Relaxed surfaces of HfMo2O8 (P-3m1)

Miller indices refer to the conventional cell with roughly a = 5.8 Å, c = 5.8 Å. A slab's termination, or an adsorbate's site, needn't be the most stable one. Unless it was free, the lattice is the bulk crystal's, which may come from another functional.

A (0001) slab (2 Hf, 4 Mo and 16 O atoms), relaxed in r2SCAN+rVV10:
22
Lattice="5.878 0 0 -2.939 5.0905 0 0 0 27.4944" pbc="T T F"
O 2.939 1.697 7.433
Mo 2.939 1.697 9.111
O 1.466 0.846 9.687
O 4.412 0.846 9.687
O 2.939 3.398 9.687
Hf 0 0 10.856
O 0 1.705 12.027
O -1.463 4.238 12.027
O 1.463 4.238 12.027
Mo 0 3.394 12.61
O 2.939 1.697 13.184
O 0 3.394 14.311
Mo 2.939 1.697 14.885
O 1.476 0.852 15.468
O 4.402 0.852 15.468
O 2.939 3.386 15.468
Hf 0 0 16.638
O 0 1.692 17.807
O -1.473 4.244 17.807
O 1.473 4.244 17.807
Mo 0 3.394 18.384
O 0 3.394 20.061

A (0001) slab (3 Hf, 6 Mo and 24 O atoms), relaxed in r2SCAN+rVV10 with the first 13 atoms held:
33
Lattice="5.878 0 0 -2.939 5.0905 0 0 0 33.1315" pbc="T T F"
O 2.939 1.697 13.137
O 0 3.394 14.357
Mo 2.939 1.697 14.838
O 1.471 0.849 15.401
O 4.407 0.849 15.401
O 2.939 3.392 15.401
Hf 0 0 16.566
O 0 1.699 17.731
O -1.468 4.241 17.731
O 1.468 4.241 17.731
Mo 0 3.394 18.294
O 2.939 1.697 18.774
O 0 3.394 19.994
O 2.939 1.697 7.483
Mo 2.939 1.697 9.159
O 1.465 0.846 9.735
O 4.413 0.846 9.735
O 2.939 3.398 9.735
Hf 0 0 10.902
O 0 1.705 12.074
O -1.463 4.238 12.074
O 1.463 4.238 12.074
Mo 0 3.394 12.655
Mo 2.939 1.697 20.476
O 1.476 0.852 21.058
O 4.402 0.852 21.058
O 2.939 3.386 21.058
Hf 0 0 22.229
O 0 1.692 23.397
O -1.474 4.244 23.397
O 1.474 4.244 23.397
Mo 0 3.394 23.972
O 0 3.394 25.649
